Relaxed point defects in CuIn2PS2 (I-4m2)

Each is one defect in a periodic cell, named by the atoms that it adds and removes. Nearby atoms may have rearranged, and its site needn't be the most stable one. Unless it was free, the lattice is the bulk crystal's, which may come from another functional.

One interstitial P atom (Cu9In18P10S18, charge -2, atomic moments summing to 0.7 μB), loosely relaxed in r2SCAN:
55
Lattice="-6.0589 -6.0589 -8.3532 -6.0589 6.0589 -8.3532 6.0589 -6.0589 -8.3532" pbc="T T T"
P -6.109 -4.123 -20.883
In -6.133 -2.076 -19.391
In -2.04 -5.965 -19.184
In -1.985 -2.131 -18.882
S -8.085 -1.985 -17.854
S -4.171 -6.067 -17.829
S -4.307 -2.028 -17.782
S -1.839 -3.565 -16.713
Cu -12.075 -0.036 -16.699
Cu -8.094 0.022 -16.651
Cu -4.099 -0.016 -16.66
Cu 0.031 -8.037 -16.571
Cu -4.216 -4.085 -16.486
S -2.108 -8.312 -15.656
S -2.016 -0.185 -15.571
S -6.343 -3.982 -15.382
S -10.075 -0.01 -15.406
S -6.115 0.07 -15.411
In -1.085 -5.987 -15.001
P -3.162 -4.746 -14.466
In -2.105 -2.398 -14.205
In -6.109 -1.959 -13.907
In 2.029 -2.029 -13.904
In -10.06 2 -13.909
In 2.057 -6.127 -13.743
P -4.015 -5.71 -12.662
P -0.103 -2.146 -12.571
P -3.95 2.159 -12.579
P -0.127 -6.147 -12.533
P -4.023 -1.845 -12.514
P -8.104 -1.966 -12.331
P -8.069 2.1 -12.349
In -3.794 -7.799 -11.242
In -0.058 -0.115 -11.059
In -3.984 0.161 -11.063
In -0.072 -4.156 -11.019
In -4.099 -3.845 -10.978
In 4.006 -4.016 -10.85
S -5.647 4.135 -9.631
S 1.903 -4.053 -9.465
S -2.068 -4.016 -9.48
S -5.929 -0.039 -9.546
S -2.03 0.014 -9.504
S -6.03 -4.017 -9.414
Cu -2.125 2.053 -8.394
Cu -2.052 -2.004 -8.308
Cu 1.874 -2.013 -8.324
Cu -5.712 2.085 -8.34
S -0.083 -1.944 -7.058
S -4 -2.021 -7.023
S -3.936 1.962 -6.966
In 4.058 -4.199 -5.807
In -0.017 -3.97 -5.57
In -0.135 0.055 -5.508
P -2.027 -0.104 -3.836

One interstitial In atom (Cu9In19P9S18, charge +3), relaxed in r2SCAN:
55
Lattice="-6.0589 -6.0589 -8.3532 -6.0589 6.0589 -8.3532 6.0589 -6.0589 -8.3532" pbc="T T T"
P -6.018 -4.001 -20.81
Cu -3.993 -4.447 -19.667
In -6.168 -1.935 -19.365
In -10.083 -1.958 -19.281
In -1.981 -10.088 -19.25
S -4.025 -6.13 -17.945
S -4.026 -1.805 -17.89
S -8.072 -1.953 -17.784
Cu 0.019 -12.072 -16.655
Cu 0.016 -8.043 -16.634
In -4.033 -3.978 -16.644
Cu -4.023 0.108 -16.552
S -1.993 -8.027 -15.469
S -10.09 0.023 -15.501
S -6.061 0.038 -15.467
S -1.985 0.041 -15.466
S -6.168 -4.001 -15.379
S -1.895 -4.002 -15.38
In -2.032 -10.057 -14.008
In -10.087 -1.968 -14.012
In -2.015 -6.098 -13.895
In -6.039 -1.904 -13.908
In -2.016 -1.903 -13.912
P 0.032 -5.979 -12.467
P -8.085 -2.067 -12.48
P 0.029 -2.06 -12.481
P -8.058 2.051 -12.471
P -4.03 -5.987 -12.417
P -4.026 -1.972 -12.419
P -4.009 2.084 -12.438
In -7.83 -0.063 -11.052
In -0.211 -0.054 -11.05
In -7.945 4.114 -11.017
In -4.026 -3.98 -10.892
In -0.018 -4.019 -10.894
In -4.021 0.064 -10.936
S 2.032 -4.007 -9.451
S -6.044 -3.99 -9.417
S -2.012 -3.983 -9.411
S -6.013 0.041 -9.412
S -2.033 0.043 -9.411
S -6.04 4.094 -9.439
Cu -5.992 2.075 -8.351
Cu -2.082 2.079 -8.356
Cu -2.015 -6.001 -8.283
Cu -2.014 -1.977 -8.272
Cu 2.042 -2.102 -8.188
S 0.01 -1.968 -7.121
S -4.03 -1.946 -7.139
S -4.032 2.068 -7.122
In -4.008 -3.99 -5.764
In 0.086 -3.999 -5.662
In -4.032 0.052 -5.65
In 0.014 -0.041 -5.544
P -2.034 0.072 -4.117

One interstitial In atom (Cu9In19P9S18, charge +1), loosely relaxed in r2SCAN:
55
Lattice="-6.0589 -6.0589 -8.3532 -6.0589 6.0589 -8.3532 6.0589 -6.0589 -8.3532" pbc="T T T"
P -6.109 -4.087 -20.944
In -1.944 -10.125 -19.351
In -1.966 -6.08 -19.367
In -6.051 -6.016 -19.325
S -4.096 -2.457 -18.392
S -3.981 -6.252 -17.887
S -8.123 -2.008 -17.923
Cu -4.811 -4.334 -17.223
In -3.796 -2.296 -15.887
S -6.094 0.037 -15.564
S -1.995 -8.018 -15.51
S -6.284 -4.107 -15.522
S -10.067 -0.031 -15.534
S -1.875 0.013 -15.467
S -1.676 -3.905 -15.383
In -2.066 -10.042 -14.053
In -2.035 -5.976 -14.055
In -9.987 -2.027 -14.035
In -5.958 -2 -14.002
In -1.814 -1.935 -13.742
P -8.073 1.924 -12.602
P -4.052 -5.962 -12.543
P -0.013 -5.992 -12.542
P -7.977 -2.049 -12.512
P -4.067 2.045 -12.527
P -3.967 -1.96 -12.392
P 0.212 -2.009 -12.375
In -0.196 -8.068 -11.213
In -7.95 3.961 -11.186
In -4.063 -8.012 -11.084
In 0.036 -4.065 -10.929
In -4.011 -3.994 -10.937
In -4.042 0.071 -10.943
S -6.058 4.067 -9.567
S -6.033 -4.015 -9.467
S -1.987 -4.027 -9.474
S 2.097 -4.032 -9.502
S -6.059 0.034 -9.477
S -2.008 -0.022 -9.503
Cu -2.116 2.026 -8.463
Cu -5.977 -6.059 -8.397
Cu -2.035 -6.067 -8.403
Cu -5.914 2.068 -8.42
Cu -6.04 -1.99 -8.328
Cu -2.021 -2.017 -8.317
Cu 2.036 -2.101 -8.24
Cu 2.093 -5.662 -7.953
S -4.031 -2.013 -7.161
S 0.007 -2.024 -7.177
S -4.001 2.032 -7.165
In -4.065 -4.055 -5.717
In -0.004 -4.042 -5.715
In -4.044 0.01 -5.694
In -0.024 -0.036 -5.682
P -2.031 -0.006 -4.168

One interstitial In atom (Cu9In19P9S18, charge +2, atomic moments summing to 0.7 μB), loosely relaxed in r2SCAN:
55
Lattice="-6.0589 -6.0589 -8.3532 -6.0589 6.0589 -8.3532 6.0589 -6.0589 -8.3532" pbc="T T T"
P -6.017 -4.005 -20.783
Cu -4.04 -4.221 -19.53
In -1.989 -10.066 -19.293
In -10.079 -1.965 -19.261
In -6.086 -1.913 -19.332
S -4.025 -6.479 -17.898
S -8.044 -1.961 -17.794
S -4.025 -1.528 -17.842
In -4.033 -3.996 -16.93
Cu 0.027 -12.058 -16.654
Cu -8.09 -3.995 -16.706
Cu 0.016 -8.05 -16.647
S -10.077 0.029 -15.499
S -1.976 -8.066 -15.429
S -6.093 -4.01 -15.438
S -1.966 -4.012 -15.443
S -6.075 0.063 -15.426
S -1.964 0.057 -15.431
In -10.082 -1.992 -14.035
In -2.028 -1.949 -13.95
In -2.035 -10.07 -13.943
In -6.025 -6.068 -13.931
In -2.019 -6.07 -13.936
In -6.02 -1.946 -13.948
P 0.027 -5.995 -12.502
P 0.019 -2.051 -12.519
P -8.066 -2.039 -12.515
P -4.02 -6.01 -12.427
P -4.023 -1.98 -12.432
P -8.106 2.07 -12.41
P -4.03 2.069 -12.405
In 4.102 -7.952 -10.967
In -7.969 -0.073 -10.998
In -0.08 -0.084 -11.005
In -4.02 -3.994 -10.914
In 0 -4.021 -10.943
In -4.023 0.037 -10.918
S 2.034 -3.994 -9.476
S -6.051 -3.993 -9.446
S -1.992 -3.995 -9.444
S -6.048 0.031 -9.434
S -1.997 0.028 -9.438
S -6.054 4.099 -9.436
Cu -2.004 -6.003 -8.299
Cu -2.007 -1.992 -8.293
Cu -6.02 2.066 -8.346
Cu 2.04 -5.804 -8.091
Cu 2.029 -2.187 -8.091
S -4.023 2.059 -7.169
S -4.025 -1.956 -7.149
S -0.018 -2.006 -7.07
In -4.028 -3.989 -5.735
In -4.022 0.059 -5.672
In 0.025 -4.007 -5.579
P -2.013 0.076 -4.146

S in place of one Cu atom (Cu8In18P9S19, charge +1), loosely relaxed in r2SCAN:
54
Lattice="-6.0589 -6.0589 -8.3532 -6.0589 6.0589 -8.3532 6.0589 -6.0589 -8.3532" pbc="T T T"
P -6.06 -4.038 -20.925
In -2.034 -6.091 -19.383
In -6.056 -6.044 -19.397
In -6.059 -2.021 -19.416
In -1.989 -2.095 -19.32
S -4.054 -6.075 -17.903
S -8.057 -2.056 -17.912
S -4.069 -2.06 -17.904
Cu 0.004 -7.975 -16.665
Cu -4.062 -4.072 -16.728
S 0.033 -11.506 -16.159
S -2.042 -8.057 -15.552
S -2.039 -4.069 -15.569
S -6.065 -4.084 -15.54
S -6.077 -0.043 -15.49
S -9.766 0.086 -15.531
S -2.373 0.052 -15.532
In -10.051 -2.046 -14.099
In -2.076 -2.047 -14.104
In -2.038 -10.047 -14.046
In -2.033 -6.055 -14.045
In -6.061 -2.099 -14.027
P -0.004 -1.946 -12.651
P 0.003 -6.046 -12.558
P -4.046 -6.144 -12.509
P -8.07 -2.085 -12.495
P -4.052 -2.092 -12.498
P -8.065 1.995 -12.516
P -4.038 1.983 -12.527
In 0.004 -3.976 -11.135
In -3.939 -4.142 -11.026
In 3.951 -4.136 -11.013
In -4.024 -0.038 -11.036
In -4.072 3.953 -10.981
S -1.945 -4.008 -9.552
S -6.057 -0.026 -9.562
S -2.004 -0.009 -9.556
S 1.949 -4.015 -9.548
S -6.056 3.911 -9.535
S -6.038 -3.95 -9.384
Cu -1.855 -6.084 -8.465
Cu 1.825 -6.088 -8.454
Cu -1.998 -2.003 -8.372
Cu 1.999 -2.011 -8.369
Cu -6.065 1.944 -8.37
Cu -2.007 1.992 -8.38
S -4.008 -1.982 -7.193
S 0 -2.041 -7.18
S -4.024 1.999 -7.217
In -4.01 -3.953 -5.667
In 0.005 -4.042 -5.677
In -4.016 0.018 -5.685
In 0.003 -0.028 -5.689
P -2.003 -0.077 -4.148

S in place of one In atom (Cu9In17P9S19, charge +1), loosely relaxed in r2SCAN:
54
Lattice="-6.0589 -6.0589 -8.3532 -6.0589 6.0589 -8.3532 6.0589 -6.0589 -8.3532" pbc="T T T"
P -6.06 -4.265 -20.969
S -6.061 -6.051 -19.778
In -2.019 -10.095 -19.389
In -6.06 -2.14 -19.351
In -2.018 -2.028 -19.39
In -2.003 -6.059 -19.296
S -8.088 -2.047 -17.881
S -4.033 -2.049 -17.881
S -3.863 -6.058 -17.73
Cu -0.003 -8.088 -16.703
Cu -3.971 -8.03 -16.703
Cu -3.974 -4.09 -16.703
Cu -0.004 -4.026 -16.697
S -10.079 -0.002 -15.616
S -2.041 0 -15.619
S -1.979 -8.104 -15.492
S -6.061 -4.023 -15.528
S -1.981 -4.012 -15.489
S -6.061 -0.002 -15.548
In -10.022 -1.956 -14.074
In -2.101 -1.953 -14.074
In -2.012 -6.059 -14.02
In -6.062 -2.012 -14.045
P -0.003 -1.783 -12.606
P -4.047 -6.062 -12.537
P -0.002 -6.057 -12.474
P -8.067 -1.99 -12.507
P -4.057 -1.992 -12.507
P -8.069 1.988 -12.51
P -4.055 1.987 -12.508
In -4.046 -4.038 -11.036
In -0.001 -3.918 -10.994
In -4.045 4.029 -11.037
In -4.06 -0.003 -10.943
S -6.062 -4.028 -9.54
S -2.03 -4.008 -9.526
S 2.027 -4.007 -9.523
S -6.06 0.005 -9.454
S -6.061 4.033 -9.54
S -2.2 -0.001 -9.378
Cu -1.99 -6.06 -8.419
Cu 1.985 -6.061 -8.418
Cu -2.089 -1.971 -8.354
Cu -2.092 1.971 -8.355
S -0.002 -2.043 -7.176
S -4.083 -2.042 -7.142
S -4.084 2.046 -7.138
In -3.965 -4.102 -5.727
In -0.002 -4.054 -5.691
In 3.958 -4.105 -5.725
In -4.05 -0.001 -5.667
In -0.001 -0.005 -5.722
P -2.014 -0.001 -4.184
Cu -0.001 0 -0.056

P in place of one Cu atom (Cu8In18P10S18, charge +2), loosely relaxed in r2SCAN:
54
Lattice="-6.0589 -6.0589 -8.3532 -6.0589 6.0589 -8.3532 6.0589 -6.0589 -8.3532" pbc="T T T"
P -6.046 -6.046 -24.818
P -6.059 -4.097 -20.992
In -6.056 -2.056 -19.498
In -9.987 -1.988 -19.367
In -2.124 -1.985 -19.361
In -2.027 -6.063 -19.308
S -4.073 -6.06 -17.879
S -7.994 -2.048 -17.906
S -4.121 -2.047 -17.903
Cu -8.036 -4.053 -16.729
Cu -4.083 -4.054 -16.727
Cu 0.003 -8.104 -16.617
Cu 0.005 -4.018 -16.614
S -2.069 -8.103 -15.562
S -2.071 -4.027 -15.561
S -9.762 -0.003 -15.593
S -2.372 -0.006 -15.581
S -6.059 -4.039 -15.518
S -6.071 -0.002 -15.463
In -2.022 -6.066 -14.099
In -10.027 -2.046 -14.044
In -6.062 -2.05 -14.015
In -2.1 -2.042 -14.044
P 0.004 -6.062 -12.603
P -0.003 -1.966 -12.64
P -4.035 -6.067 -12.541
P -8.053 -2.025 -12.46
P -4.072 -2.027 -12.46
P -8.051 2.022 -12.456
P -4.068 2.019 -12.457
In 0.004 -4.009 -11.148
In -3.928 -4.083 -11.024
In 3.932 -4.082 -11.019
In -4.033 -0.007 -10.956
In 0.001 -0.003 -11.043
S -1.936 -4.008 -9.559
S 1.939 -4.015 -9.554
S -6.059 0.001 -9.459
S -1.987 0 -9.528
S -6.051 -4.169 -9.423
S -6.052 4.183 -9.407
Cu -1.818 -6.057 -8.484
Cu 1.802 -6.063 -8.472
Cu -1.977 -2.009 -8.377
Cu 1.979 -2.013 -8.378
S -3.987 -2.038 -7.209
S 0.001 -2.032 -7.167
S -3.988 2.032 -7.211
In -3.964 -4.019 -5.687
In -0.001 -4.017 -5.657
In 3.963 -4.028 -5.69
In -4.026 -0.004 -5.74
In 0.005 -0.007 -5.71
P -2.013 -0.007 -4.184

P in place of one Cu atom (Cu8In18P10S18, charge +1, atomic moments summing to 0.6 μB), loosely relaxed in r2SCAN:
54
Lattice="-6.0589 -6.0589 -8.3532 -6.0589 6.0589 -8.3532 6.0589 -6.0589 -8.3532" pbc="T T T"
P -6.056 -4.131 -21.015
In -6.06 -2.095 -19.51
In -2.031 -6.04 -19.359
In -10.002 -1.947 -19.373
In -2.116 -1.945 -19.379
In -2.001 -10.055 -19.324
S -4.064 -6.049 -17.898
S -7.996 -2.035 -17.915
S -4.119 -2.046 -17.919
Cu -8.045 -4.038 -16.725
Cu -4.069 -4.048 -16.725
Cu -0.001 -4.067 -16.633
P -0.011 -0.504 -16.128
S -2.044 -8.079 -15.57
S -9.735 -0.056 -15.56
S -2.372 -0.073 -15.56
S -2.063 -4.062 -15.548
S -6.057 -4.025 -15.524
S -6.048 0.031 -15.492
In -2.04 -6.081 -14.06
In -6.057 -6.045 -14.042
In -2.075 -2.084 -14.024
In -6.065 -2.016 -14.031
P 0.002 -6.082 -12.584
P -0.003 -2.028 -12.591
P -4.046 -6.001 -12.508
P -8.065 -2.003 -12.497
P -4.068 -2.007 -12.489
P -8.062 2.061 -12.486
P -4.052 2.058 -12.484
In 0.001 -4.053 -11.086
In -4.057 -4 -10.961
In -4.03 0.019 -11.001
In -0.002 -0.029 -11.049
S -1.979 -3.991 -9.559
S 1.984 -3.998 -9.563
S -6.061 -4.002 -9.475
S -6.062 0.045 -9.518
S -1.996 0.017 -9.542
S -6.066 4.043 -9.42
Cu -1.812 -6.026 -8.49
Cu 1.828 -6.036 -8.503
Cu -6.057 -1.983 -8.386
Cu -1.991 -1.992 -8.369
Cu 1.997 -1.999 -8.372
S -4.012 -2.013 -7.217
S 0.004 -1.994 -7.175
S -3.998 2.003 -7.2
In -3.97 -4.033 -5.742
In 0.002 -3.99 -5.671
In 3.976 -4.038 -5.74
In -4.015 -0.014 -5.711
In -4 3.99 -5.688
P -2.011 0.06 -4.159

Cu in place of one S atom (Cu10In18P9S17, charge +1), relaxed in r2SCAN:
54
Lattice="-6.0589 -6.0589 -8.3532 -6.0589 6.0589 -8.3532 6.0589 -6.0589 -8.3532" pbc="T T T"
P -6.069 -4.064 -20.892
In -1.987 -6.096 -19.394
In -6.069 -2.052 -19.396
In -1.986 -2.031 -19.399
S -4.061 -6.081 -17.852
S -8.078 -2.014 -17.87
S -4.059 -2.016 -17.862
Cu -3.701 -4.042 -16.952
Cu -8.064 0.011 -16.668
Cu -4.018 0.009 -16.676
Cu -6.013 -4.072 -16.01
S -2 -8.096 -15.531
S -1.959 -4.06 -15.493
S -10.096 -0.029 -15.525
S -6.046 -0.048 -15.53
S -1.998 -0.031 -15.527
In -6.079 -5.929 -14.152
In -6.064 -2.207 -14.159
In -2.031 -6.105 -14.019
In -2.016 -2.02 -14.013
P -4.076 -6.057 -12.551
P -4.065 -2.076 -12.55
P -0.013 -6.072 -12.499
P -8.057 -2.07 -12.543
P -0.001 -2.053 -12.492
P -8.093 1.995 -12.526
P -4.043 1.992 -12.536
In -4.082 -0.04 -11.052
In -4.083 4.023 -11.051
In -4.046 -4.068 -11
In -0.006 -4.066 -10.972
In 4.038 -4.062 -10.996
In -0.008 -0.013 -11.035
S -6.061 -4.066 -9.507
S -2.033 -4.055 -9.501
S 2.022 -4.054 -9.498
S -6.06 -0.032 -9.515
S -2.017 -0.033 -9.511
S -6.062 4.021 -9.516
Cu -2.3 2.007 -8.579
Cu -6.04 -2.052 -8.353
Cu -6.046 1.99 -8.37
Cu -2.005 -2.055 -8.322
Cu 2.041 -2.051 -8.332
Cu -6.04 6.037 -8.349
S -4.036 -2.04 -7.175
S 0.011 -2.025 -7.176
S -4.081 1.999 -7.139
In -4.044 -4.064 -5.702
In -0.014 -4.067 -5.702
In 4.027 -4.063 -5.708
In -4.056 -0.046 -5.665
In -4.043 4.037 -5.658
P -2.012 0.005 -4.19

Cu in place of one S atom (Cu10In18P9S17, charge -1), loosely relaxed in r2SCAN:
54
Lattice="-6.0589 -6.0589 -8.3532 -6.0589 6.0589 -8.3532 6.0589 -6.0589 -8.3532" pbc="T T T"
P -6.061 -4.042 -20.822
In -1.996 -10.098 -19.455
In -1.997 -6.122 -19.358
In -10.125 -1.962 -19.37
In -1.987 -1.963 -19.377
In -6.059 -6.051 -19.296
In -6.061 -2.026 -19.31
S -4.035 -6.084 -17.806
S -8.089 -1.983 -17.817
S -4.027 -1.988 -17.824
Cu -3.69 -4.032 -16.927
Cu -0.004 -4.037 -16.669
Cu -6.068 -4.057 -16.093
S -1.997 -8.086 -15.481
S -10.12 0.01 -15.483
S -1.999 0.009 -15.485
S -6.056 0.143 -15.539
S -1.966 -4.036 -15.433
In -6.042 -5.939 -14.457
In -6.076 -2.158 -14.461
In -2.043 -6.09 -13.955
In -2.053 -1.985 -13.952
In -10.077 -1.982 -13.947
P -4.139 -6.068 -12.591
P -7.976 -2.007 -12.59
P -4.154 -2.006 -12.597
P 0.002 -6.058 -12.453
P -0.007 -2.013 -12.448
P -8.084 2.013 -12.447
P -4.033 2.016 -12.445
In -4.063 -4.034 -11.101
In -4.066 -0.061 -11.009
In 0 -4.038 -10.929
S -6.059 -4.036 -9.546
S -2.085 -4.029 -9.538
S 2.084 -4.032 -9.539
S -6.059 0.002 -9.477
S -2.028 -0.015 -9.454
S -6.059 4.046 -9.482
Cu -2.38 2.032 -8.565
Cu -6.059 -6.034 -8.356
Cu -6.06 -2.042 -8.355
Cu -2.028 -6.008 -8.29
Cu 2.03 -6.015 -8.299
Cu -2.028 -2.058 -8.286
Cu 2.027 -2.063 -8.282
S -0.001 -2.176 -7.175
S -4.061 -2.027 -7.128
S -4.103 2.026 -7.076
In 0.001 -4.052 -5.608
In -4.02 -4.04 -5.637
In 4.017 -4.041 -5.638
In -4.009 -0.03 -5.602
P -1.907 -0.008 -4.246

Cu in place of one S atom (Cu10In18P9S17, charge -3), loosely relaxed in r2SCAN:
54
Lattice="-6.0589 -6.0589 -8.3532 -6.0589 6.0589 -8.3532 6.0589 -6.0589 -8.3532" pbc="T T T"
P -6.061 -4.022 -20.787
In -6.058 -5.666 -18.788
In -6.062 -2.444 -18.721
S -3.72 -6.085 -17.814
S -8.43 -1.976 -17.819
S -3.692 -1.976 -17.814
Cu -3.46 -4.032 -16.841
Cu -0.002 -12.101 -16.7
Cu -3.969 -8.116 -16.698
Cu -0.001 -8.089 -16.692
Cu -0.001 -4.036 -16.655
Cu -6.056 -4.068 -16.576
S -6.06 0.065 -15.675
S -1.978 -8.068 -15.436
S -10.148 0 -15.435
S -1.975 0.006 -15.437
S -1.846 -4.037 -15.253
In -6.044 -5.775 -14.673
In -6.077 -2.326 -14.684
In -1.98 -10.091 -13.964
In 1.978 -10.096 -13.964
In -1.93 -6.14 -13.797
In 1.934 -6.142 -13.801
In -1.943 -1.93 -13.808
In 1.932 -1.933 -13.803
P -4.19 -6.038 -12.703
P -7.93 -2.036 -12.703
P -4.197 -2.032 -12.707
P -8.032 2.012 -12.567
P -4.086 2.017 -12.566
P 0.002 -6.313 -12.132
P -0.007 -1.77 -12.146
In -8.026 -4.04 -11.158
In -4.097 -4.034 -11.158
In -7.952 -0.076 -11.126
In -4.162 -0.071 -11.128
In -0.002 -4.04 -10.991
S -6.061 -4.031 -9.555
S -2.137 -4.033 -9.584
S 2.134 -4.026 -9.582
S -6.056 0.01 -9.507
S -2.338 -0.027 -9.457
S -6.063 4.041 -9.513
Cu -2.595 2.023 -8.486
Cu -2.099 -6.011 -8.356
Cu 2.099 -6.005 -8.359
Cu -2.091 -2.062 -8.35
S -0.001 -2.1 -7.303
S -4.081 -2.015 -7.085
S -4.214 2.023 -6.9
In 0 -4.056 -5.812
P -1.864 0.019 -4.356
In -1.89 -1.952 -2.791
In 1.883 -1.95 -2.789

Cu in place of one S atom (Cu10In18P9S17, charge -2, atomic moments summing to 0.6 μB), loosely relaxed in r2SCAN:
54
Lattice="-6.0589 -6.0589 -8.3532 -6.0589 6.0589 -8.3532 6.0589 -6.0589 -8.3532" pbc="T T T"
In -4.08 -8.019 -22.212
P -6.061 -4.032 -20.765
In -6.059 -5.878 -19.019
In -6.061 -2.253 -18.936
S -3.852 -6.074 -17.798
S -8.314 -1.97 -17.799
S -3.806 -1.964 -17.799
Cu -3.554 -4.019 -16.865
Cu -0.001 -12.096 -16.702
Cu -3.98 -8.115 -16.666
Cu -0.001 -8.098 -16.691
Cu -0.001 -4.039 -16.666
Cu -6.059 -4.046 -16.555
S -6.059 0.095 -15.628
S -1.979 -8.083 -15.441
S -10.149 0.01 -15.439
S -1.971 0.014 -15.439
S -1.882 -4.044 -15.314
In -6.046 -5.788 -14.654
In -6.073 -2.296 -14.65
In -2.01 -10.094 -13.95
In -1.981 -1.959 -13.861
In -1.969 -6.124 -13.846
In 1.971 -6.126 -13.847
P -4.183 -6.04 -12.682
P -7.936 -2.029 -12.676
P -4.186 -2.028 -12.681
P -8.047 2.013 -12.508
P -4.075 2.017 -12.509
P -0.002 -1.895 -12.257
P 0.001 -6.232 -12.23
In -8.028 -4.039 -11.145
In -4.09 -4.035 -11.145
In -7.989 -0.081 -11.08
In -4.13 -0.078 -11.086
In -0.001 -4.057 -10.934
S -6.06 -4.033 -9.551
S -2.129 -4.029 -9.562
S 2.128 -4.021 -9.563
S -6.057 -0.001 -9.491
S -6.062 4.046 -9.497
S -2.209 -0.021 -9.444
Cu -2.506 2.029 -8.51
Cu -2.091 -5.997 -8.314
Cu 2.091 -5.988 -8.315
Cu -2.082 -2.065 -8.312
S -0.002 -2.121 -7.257
S -4.082 -2.028 -7.087
S -4.179 2.015 -6.96
In -0.003 -4.052 -5.739
In -4.053 -4.039 -5.596
P -1.872 0.018 -4.334
In -1.916 -1.942 -2.752
In 1.913 -1.94 -2.748

Cu in place of one P atom (Cu10In18P8S18, charge -2), loosely relaxed in r2SCAN:
54
Lattice="-6.0589 -6.0589 -8.3532 -6.0589 6.0589 -8.3532 6.0589 -6.0589 -8.3532" pbc="T T T"
In -4.611 -4.065 -22.077
Cu -7.057 -4.033 -20.961
In -6.16 -5.795 -19.448
In -6.186 -2.269 -19.442
In -2.053 -6.003 -19.329
In -9.961 -2.103 -19.311
In -2.056 -2.08 -19.329
S -4.122 -5.992 -17.908
S -4.125 -2.079 -17.914
S -8.086 -1.969 -17.677
Cu -4.048 -4.036 -16.661
Cu -0.012 -4.039 -16.654
Cu -8.123 0.056 -16.59
S -2.142 -7.851 -15.826
S -2.147 -0.205 -15.813
S -2.03 -4.035 -15.48
S -6.06 -4.044 -15.432
S -10.15 0.043 -15.412
S -6.076 0.034 -15.418
In -1.303 -10.083 -15.037
In -1.968 -6.099 -14.03
In 1.955 -6.081 -13.968
In -6.051 -2.013 -13.965
In -1.97 -1.973 -14.03
In 1.957 -2.003 -13.975
In -5.783 2.014 -13.865
P -8.145 2.017 -12.565
P -4 -6.109 -12.483
P -8.096 -1.998 -12.476
P -4.003 -1.995 -12.484
P -3.438 2.002 -12.516
P -0.032 -6.108 -12.432
P -0.029 -1.955 -12.436
In -0.039 -4.032 -11.067
In -3.977 -4.054 -11.021
In 3.993 -4.04 -11.012
In -3.899 0.052 -10.958
S -6.004 0.06 -9.572
S -6.009 3.986 -9.571
S -6.054 -4.033 -9.548
S -2.022 -4.038 -9.467
S 1.972 -4.035 -9.521
S -2.009 -0.053 -9.337
Cu 1.79 -6.115 -8.488
Cu 1.789 -1.964 -8.482
Cu -6.017 -1.951 -8.338
Cu -2.056 2.011 -8.263
Cu -6.031 6.001 -8.339
Cu -2.074 -2.074 -8.231
S -0.018 -2.061 -7.064
S -4.072 2.016 -7.081
S -4.089 -2.076 -7.043
In 0.012 -0.016 -5.61
P -2.036 -0.023 -4.122

Cu in place of one P atom (Cu10In18P8S18, charge -1, atomic moments summing to 0.6 μB), loosely relaxed in r2SCAN:
54
Lattice="-6.0589 -6.0589 -8.3532 -6.0589 6.0589 -8.3532 6.0589 -6.0589 -8.3532" pbc="T T T"
In -4.512 -4.046 -22.19
Cu -7.023 -4.037 -20.953
In -2.041 -6.005 -19.344
In -6.164 -5.773 -19.325
In -6.171 -2.307 -19.32
In -9.973 -2.098 -19.326
In -2.043 -2.081 -19.344
S -4.095 -5.991 -17.888
S -4.096 -2.083 -17.89
S -8.106 -1.98 -17.665
Cu -0.014 -4.039 -16.661
Cu -4.036 -4.038 -16.64
Cu -8.122 0.057 -16.595
S -2.132 -7.871 -15.805
S -2.137 -0.206 -15.803
S -2.015 -4.038 -15.461
S -6.061 -4.041 -15.442
S -10.151 0.025 -15.442
S -6.067 0.027 -15.433
In -1.294 -10.098 -15.045
In -1.988 -6.101 -14.018
In 1.955 -6.085 -13.955
In -6.059 -2.013 -13.974
In -1.99 -1.977 -14.016
In 1.953 -1.997 -13.96
In -5.788 2.018 -13.904
P -8.133 2.017 -12.581
P -4.02 -6.101 -12.481
P -8.1 -1.999 -12.479
P -4.022 -1.987 -12.481
P -3.447 2.015 -12.546
P -0.043 -6.183 -12.419
P -0.042 -1.896 -12.419
In -0.069 -4.041 -11.077
In -3.997 -4.045 -11.017
In 3.98 -4.042 -11.019
In -3.914 0.068 -10.976
S -6.007 0.066 -9.577
S -6.009 3.978 -9.577
S -6.074 -4.034 -9.549
S -2.034 -4.038 -9.466
S 1.948 -4.037 -9.543
S -2.043 -0.04 -9.319
Cu 1.827 -6.1 -8.486
Cu 1.832 -1.98 -8.484
Cu -6.023 -1.951 -8.369
Cu -6.034 5.996 -8.371
Cu -2.069 -2.075 -8.239
Cu -2.072 2.013 -8.238
S -4.089 -2.048 -7.082
S -0.006 -2.049 -7.082
S -4.097 2.016 -7.055
In 0.002 -0.01 -5.621
P -2.037 -0.025 -4.125
